Relaxed surfaces of HgGa2Se2 (P63/mmc)

Miller indices refer to the conventional cell with roughly a = 3.7 Å, c = 21.0 Å. A slab's termination, or an adsorbate's site, needn't be the most stable one. Unless it was free, the lattice is the bulk crystal's, which may come from another functional.

A (0001) slab (4 Ga, 2 Hg and 4 Se atoms), relaxed in r2SCAN+rVV10:
10
Lattice="3.7276 0 0 -1.8638 3.2282 0 0 0 32.3771" pbc="T T F"
Se 0 2.152 7.07
Ga 1.864 1.076 8.251
Hg 1.864 1.076 10.816
Ga 1.864 1.076 13.381
Se 0 2.152 14.562
Se 1.864 1.076 17.815
Ga 0 2.152 18.996
Hg 0 2.152 21.561
Ga 0 2.152 24.126
Se 1.864 1.076 25.307
